Relaxed surfaces of Zr4InN3 (P63/mmc)

Miller indices refer to the conventional cell with roughly a = 3.2 Å, c = 25.4 Å. A slab's termination, or an adsorbate's site, needn't be the most stable one. Unless it was free, the lattice is the bulk crystal's, which may come from another functional.

A (10-10) slab (8 In, 24 N and 32 Zr atoms), relaxed in r2SCAN with the first 40 atoms held:
64
Lattice="3.2593 0 0 0 25.5925 0 0 0 30.9951" pbc="T T F"
Zr 1.63 1.364 12.204
Zr 1.63 11.432 12.204
N 1.63 15.427 12.204
N 1.63 22.962 12.204
N 0 2.631 13.145
N 0 10.165 13.145
Zr 0 14.16 13.145
In 0 19.194 13.145
Zr 0 24.229 13.145
N 1.63 0 14.086
Zr 1.63 3.908 14.086
Zr 1.63 8.889 14.086
N 1.63 12.796 14.086
Zr 1.63 16.704 14.086
Zr 1.63 21.685 14.086
Zr 0 1.364 15.027
In 0 6.398 15.027
Zr 0 11.432 15.027
N 0 15.427 15.027
N 0 22.962 15.027
N 1.63 2.631 15.968
N 1.63 10.165 15.968
Zr 1.63 14.16 15.968
In 1.63 19.194 15.968
Zr 1.63 24.229 15.968
N 0 0 16.909
Zr 0 3.908 16.909
Zr 0 8.889 16.909
N 0 12.796 16.909
Zr 0 16.704 16.909
Zr 0 21.685 16.909
Zr 1.63 1.364 17.85
In 1.63 6.398 17.85
Zr 1.63 11.432 17.85
N 1.63 15.427 17.85
N 1.63 22.962 17.85
N 0 2.631 18.791
N 0 10.165 18.791
Zr 0 14.16 18.791
Zr 0 24.229 18.791
In 0 19.194 7.595
Zr 1.63 16.626 8.591
Zr 1.63 21.762 8.591
N 0 15.341 9.342
N 0 23.048 9.342
In 1.63 19.194 10.307
Zr 1.63 14.158 10.422
Zr 1.63 24.23 10.422
N 0 0.076 11.257
N 0 12.72 11.257
Zr 0 16.717 11.268
Zr 0 21.672 11.268
Zr 1.63 3.92 19.727
Zr 1.63 8.876 19.727
N 1.63 12.873 19.738
N 1.63 25.516 19.738
Zr 0 1.362 20.573
Zr 0 11.434 20.573
In 0 6.398 20.689
N 1.63 2.545 21.653
N 1.63 10.252 21.653
Zr 0 3.83 22.404
Zr 0 8.966 22.404
In 1.63 6.398 23.4

A (0001) slab (2 In, 6 N and 8 Zr atoms), relaxed in r2SCAN with the first 9 atoms held:
16
Lattice="3.2593 0 0 -1.6297 2.8227 0 0 0 38.102" pbc="T T F"
Zr 0 1.882 12.772
N 1.63 0.941 14.039
Zr 0 0 15.315
In 0 1.882 17.806
Zr 0 0 20.296
N 1.63 0.941 21.573
Zr 0 1.882 22.84
N 0 0 24.204
Zr 1.63 0.941 25.568
Zr 0 0 7.519
N 0 1.882 8.795
Zr 1.63 0.941 10.048
N 0 0 11.419
N 0 1.882 26.825
Zr 0 0 28.113
In 1.63 0.941 30.636

A (10-11) slab (8 In, 24 N and 32 Zr atoms), relaxed in r2SCAN with the first 42 atoms held:
64
Lattice="3.2593 0 0 1.6297 25.7477 0 0 0 31.0932" pbc="T T F"
Zr 1.63 0.634 11.819
In 1.63 18.563 11.903
N 3.259 12.1 12.137
Zr 1.63 23.567 12.455
Zr 3.259 15.984 12.565
N 3.259 1.79 12.893
Zr 1.63 10.641 12.923
Zr 3.259 20.935 13.111
N 1.63 14.612 13.36
N 3.259 24.819 13.54
N 3.259 9.279 13.719
Zr 1.63 2.956 13.968
Zr 3.259 13.25 14.157
N 1.63 22.101 14.186
Zr 1.63 7.907 14.514
Zr 3.259 0.324 14.624
In 3.259 18.254 14.709
N 1.63 11.791 14.942
In 3.259 5.328 15.176
Zr 3.259 23.257 15.261
Zr 1.63 15.675 15.371
N 1.63 1.48 15.699
Zr 3.259 10.332 15.728
Zr 1.63 20.626 15.917
N 3.259 14.303 16.166
N 1.63 24.51 16.345
N 1.63 8.969 16.525
Zr 3.259 2.646 16.774
Zr 1.63 12.94 16.962
N 3.259 21.792 16.992
Zr 3.259 7.597 17.32
Zr 1.63 0.015 17.43
In 1.63 17.944 17.514
N 3.259 11.481 17.748
In 1.63 5.019 17.982
Zr 1.63 22.948 18.066
Zr 3.259 15.365 18.177
N 3.259 1.171 18.504
Zr 1.63 10.023 18.534
N 1.63 13.993 18.972
N 3.259 24.2 19.151
N 3.259 8.66 19.33
Zr 3.259 21.705 7.734
N 1.63 22.86 8.563
In 3.259 18.736 8.998
Zr 3.259 23.895 9.77
Zr 1.63 16.206 9.888
Zr 1.63 21.228 10.275
N 3.259 14.85 10.498
N 1.63 25.221 10.745
Zr 1.63 13.57 11.443
N 3.259 22.419 11.377
Zr 1.63 2.365 19.576
Zr 3.259 12.555 19.628
Zr 1.63 7.274 20.119
Zr 1.63 25.489 20.144
N 1.63 11.217 20.518
In 3.259 4.717 20.803
Zr 3.259 9.722 21.237
N 1.63 0.796 21.35
Zr 3.259 1.99 22.233
N 1.63 8.442 22.186
Zr 3.259 7.079 22.79
In 1.63 4.426 23.502

A (10-12) slab (8 In, 24 N and 32 Zr atoms), relaxed in r2SCAN with the first 40 atoms held:
64
Lattice="3.2593 0 0 0 26.2077 0 0 0 30.4654" pbc="T T F"
Zr 1.63 9.745 11.723
Zr 0 15.096 11.94
Zr 0 25.513 12.311
N 0 8.305 12.369
N 1.63 13.646 12.584
Zr 1.63 22.646 12.642
Zr 1.63 6.856 13.013
Zr 0 19.96 13.013
Zr 0 12.206 13.23
In 0 4.221 13.395
N 1.63 0.34 13.502
N 1.63 10.672 13.855
N 0 23.776 13.855
N 1.63 21.004 14.207
In 0 17.122 14.314
Zr 0 9.137 14.48
Zr 0 1.384 14.696
Zr 1.63 14.488 14.696
N 1.63 7.697 15.125
Zr 1.63 24.905 15.067
N 0 13.038 15.34
Zr 0 22.038 15.398
Zr 0 6.248 15.769
Zr 1.63 19.352 15.769
Zr 1.63 11.598 15.986
In 1.63 3.613 16.152
N 0 25.939 16.259
N 0 10.064 16.611
N 1.63 23.168 16.611
N 0 20.396 16.963
In 1.63 16.514 17.07
Zr 1.63 8.529 17.236
Zr 1.63 0.776 17.453
Zr 0 13.88 17.453
Zr 0 24.297 17.824
N 0 7.089 17.882
N 1.63 12.43 18.096
Zr 1.63 21.43 18.155
Zr 1.63 5.64 18.526
Zr 0 10.99 18.742
Zr 0 21.307 7.744
In 0 18.207 8.659
N 1.63 22.367 8.691
Zr 1.63 15.576 9.295
N 0 14.164 9.768
Zr 0 23.268 10.005
Zr 1.63 20.563 10.217
Zr 1.63 12.785 10.568
N 0 11.205 11.076
N 1.63 24.476 11.122
N 0 21.628 11.445
In 1.63 17.751 11.486
In 0 2.984 18.98
N 1.63 25.315 19.021
N 0 22.467 19.344
N 1.63 9.531 19.389
Zr 0 7.95 19.897
Zr 0 0.173 20.248
Zr 1.63 23.676 20.46
N 1.63 6.571 20.697
Zr 0 5.159 21.17
In 1.63 2.529 21.807
N 0 24.576 21.774
Zr 1.63 25.637 22.721

A (20-23) slab (16 In, 48 N and 64 Zr atoms), relaxed in r2SCAN with the first 74 atoms held:
128
Lattice="3.2593 0 0 1.6297 51.8807 0 0 0 30.142" pbc="T T F"
In 1.63 18.169 11.735
N 3.259 1.367 11.816
Zr 3.259 25.981 12.073
Zr 1.63 10.204 12.324
Zr 3.259 15.558 12.257
Zr 3.259 38.912 12.306
N 3.259 50.499 12.315
Zr 1.63 33.558 12.373
Zr 1.63 23.136 12.557
N 1.63 47.749 12.814
In 3.259 30.947 12.895
Zr 1.63 2.473 12.953
N 3.259 8.8 13.046
N 1.63 14.145 12.976
N 1.63 37.413 13.011
Zr 3.259 20.473 13.07
In 3.259 43.879 13.127
N 1.63 27.077 13.209
Zr 1.63 51.691 13.466
Zr 1.63 41.268 13.649
Zr 3.259 12.742 13.698
N 3.259 24.328 13.707
Zr 3.259 35.914 13.717
Zr 1.63 7.387 13.766
Zr 3.259 48.846 13.949
N 1.63 21.579 14.206
In 3.259 4.777 14.288
Zr 3.259 28.183 14.345
N 1.63 11.243 14.404
N 1.63 34.51 14.438
N 3.259 39.855 14.369
In 3.259 17.708 14.52
Zr 1.63 46.183 14.462
N 1.63 0.906 14.601
Zr 1.63 25.52 14.858
Zr 1.63 15.098 15.041
Zr 3.259 9.743 15.109
Zr 1.63 38.452 15.09
N 1.63 50.038 15.1
Zr 3.259 33.097 15.158
Zr 3.259 22.675 15.341
N 3.259 47.289 15.599
Zr 3.259 2.012 15.738
In 1.63 30.487 15.68
N 1.63 8.34 15.831
N 3.259 13.685 15.761
N 3.259 36.953 15.796
Zr 1.63 20.012 15.854
In 1.63 43.418 15.912
N 3.259 26.616 15.993
Zr 3.259 51.23 16.251
Zr 3.259 40.808 16.434
Zr 1.63 12.281 16.483
N 1.63 23.867 16.492
Zr 1.63 35.453 16.502
Zr 3.259 6.927 16.551
Zr 1.63 48.385 16.734
N 3.259 21.118 16.991
In 1.63 4.316 17.072
Zr 1.63 27.722 17.13
N 3.259 10.782 17.188
N 3.259 34.05 17.223
N 1.63 39.395 17.154
Zr 3.259 45.722 17.247
In 1.63 17.248 17.304
N 3.259 0.446 17.386
Zr 3.259 25.059 17.643
Zr 3.259 14.637 17.826
Zr 1.63 9.283 17.894
Zr 1.63 32.637 17.943
Zr 3.259 37.991 17.875
N 3.259 49.577 17.885
Zr 1.63 22.214 18.126
N 1.63 46.828 18.383
In 3.259 44.688 7.608
Zr 3.259 21.307 7.737
Zr 1.63 42.038 8.203
N 3.259 25.394 8.506
N 1.63 22.44 8.576
N 3.259 40.652 8.741
In 3.259 18.422 8.871
Zr 1.63 47.004 9.006
Zr 1.63 26.308 9.336
Zr 1.63 15.876 9.602
Zr 3.259 23.602 9.634
Zr 1.63 39.333 9.625
N 1.63 51.037 9.882
N 3.259 48.108 9.952
N 3.259 14.496 10.148
Zr 1.63 20.866 10.3
N 3.259 37.813 10.265
In 1.63 44.297 10.329
N 3.259 27.636 10.474
Zr 1.63 0.09 10.717
N 1.63 24.809 10.906
Zr 3.259 41.722 10.864
Zr 1.63 13.17 11.016
Zr 1.63 49.273 11.018
Zr 1.63 36.42 11.073
N 3.259 22.058 11.408
N 3.259 11.615 11.605
Zr 1.63 28.601 11.589
N 3.259 34.936 11.592
N 1.63 40.301 11.578
Zr 3.259 46.58 11.723
Zr 1.63 1.59 18.519
In 3.259 30.027 18.479
N 3.259 7.891 18.623
N 1.63 13.257 18.614
N 1.63 36.574 18.599
N 1.63 26.138 18.839
Zr 3.259 11.772 19.128
Zr 1.63 50.828 19.084
Zr 3.259 35.019 19.189
Zr 1.63 6.464 19.333
Zr 3.259 47.974 19.319
Zr 3.259 27.248 19.79
In 3.259 3.878 19.875
N 1.63 10.373 19.937
N 1.63 33.682 20.066
N 1.63 0.007 20.255
Zr 3.259 8.851 20.578
Zr 3.259 32.292 20.598
Zr 3.259 1.131 21.2
In 1.63 29.615 21.178
N 1.63 7.527 21.458
Zr 3.259 6.136 21.994
In 1.63 3.478 22.587

A (20-21) slab (16 In, 48 N and 64 Zr atoms), relaxed in r2SCAN with the first 86 atoms held:
128
Lattice="3.2593 0 0 1.6297 51.2628 0 0 0 31.2057" pbc="T T F"
Zr 1.63 47.05 11.728
Zr 1.63 13.88 11.783
N 1.63 50.952 11.943
In 1.63 18.906 12.06
Zr 3.259 36.761 12.102
Zr 3.259 3.591 12.158
Zr 1.63 23.933 12.337
N 3.259 40.75 12.322
N 3.259 12.466 12.647
N 1.63 27.922 12.557
N 3.259 48.273 12.737
Zr 3.259 16.368 12.862
Zr 1.63 0.999 12.957
N 1.63 35.445 12.972
Zr 3.259 21.341 13.137
In 1.63 6.026 13.234
Zr 1.63 39.433 13.192
N 3.259 25.243 13.352
Zr 1.63 11.052 13.512
In 1.63 44.46 13.469
Zr 3.259 29.145 13.567
N 1.63 15.041 13.732
Zr 1.63 49.486 13.747
Zr 3.259 34.118 13.841
N 3.259 2.212 13.967
N 1.63 22.564 14.147
N 3.259 38.02 14.057
Zr 3.259 41.921 14.272
N 3.259 9.735 14.381
Zr 1.63 26.553 14.366
Zr 3.259 46.895 14.546
Zr 3.259 13.724 14.601
In 1.63 31.579 14.644
N 3.259 50.797 14.761
In 3.259 18.751 14.879
Zr 1.63 36.606 14.921
Zr 1.63 3.435 14.976
N 1.63 40.595 15.141
Zr 3.259 23.777 15.156
Zr 1.63 8.409 15.251
N 3.259 27.766 15.376
N 1.63 12.311 15.466
N 1.63 48.118 15.556
Zr 1.63 16.212 15.681
Zr 3.259 0.844 15.776
N 3.259 35.289 15.791
Zr 1.63 21.186 15.955
Zr 3.259 39.278 16.011
In 3.259 5.87 16.053
N 1.63 25.087 16.17
Zr 3.259 10.897 16.33
In 3.259 44.304 16.288
Zr 1.63 28.989 16.385
N 3.259 14.886 16.55
Zr 3.259 49.331 16.565
Zr 1.63 33.963 16.66
N 1.63 2.057 16.785
N 1.63 37.864 16.875
N 3.259 22.409 16.965
Zr 1.63 41.766 17.09
N 1.63 9.58 17.2
Zr 3.259 26.397 17.185
Zr 1.63 13.569 17.42
Zr 1.63 46.739 17.364
In 3.259 31.424 17.462
N 1.63 50.641 17.579
In 1.63 18.595 17.697
Zr 3.259 36.451 17.739
Zr 3.259 3.28 17.795
Zr 1.63 23.622 17.974
N 3.259 40.439 17.959
Zr 3.259 8.253 18.069
N 1.63 27.611 18.194
N 3.259 12.155 18.284
N 3.259 47.962 18.374
Zr 3.259 16.057 18.499
Zr 1.63 0.688 18.594
N 1.63 35.134 18.609
Zr 1.63 39.122 18.829
In 1.63 5.715 18.871
N 3.259 24.932 18.989
Zr 1.63 10.742 19.148
Zr 3.259 28.834 19.204
N 1.63 14.73 19.368
Zr 1.63 49.176 19.383
Zr 3.259 33.807 19.478
Zr 3.259 21.821 7.724
In 1.63 44.707 7.898
N 1.63 23.02 8.491
Zr 3.259 42.125 8.777
Zr 3.259 47.2 9.011
In 3.259 18.929 9.148
N 1.63 40.805 9.461
Zr 3.259 24.105 9.644
N 1.63 48.421 9.826
Zr 1.63 16.456 10.165
Zr 1.63 21.473 10.286
Zr 3.259 1.169 10.35
Zr 3.259 39.572 10.478
N 1.63 25.452 10.592
In 3.259 44.61 10.636
N 3.259 15.116 10.821
Zr 3.259 49.601 10.884
N 1.63 2.469 11.095
N 1.63 38.092 11.228
N 3.259 22.722 11.327
Zr 1.63 42.083 11.455
Zr 3.259 26.617 11.682
N 3.259 1.923 19.628
N 3.259 37.789 19.705
Zr 1.63 26.265 19.914
N 3.259 9.429 20.022
N 3.259 50.272 20.007
Zr 3.259 13.339 20.092
In 1.63 31.271 20.29
Zr 1.63 3.093 20.485
Zr 1.63 36.311 20.458
Zr 1.63 8.074 20.916
N 1.63 12.057 21.051
N 3.259 27.379 21.066
N 3.259 35.074 21.475
In 3.259 5.416 21.797
Zr 3.259 10.617 21.847
Zr 1.63 28.623 21.878
Zr 1.63 33.747 22.151
N 1.63 9.412 22.871
In 3.259 31.133 23.003
Zr 3.259 8.129 23.498
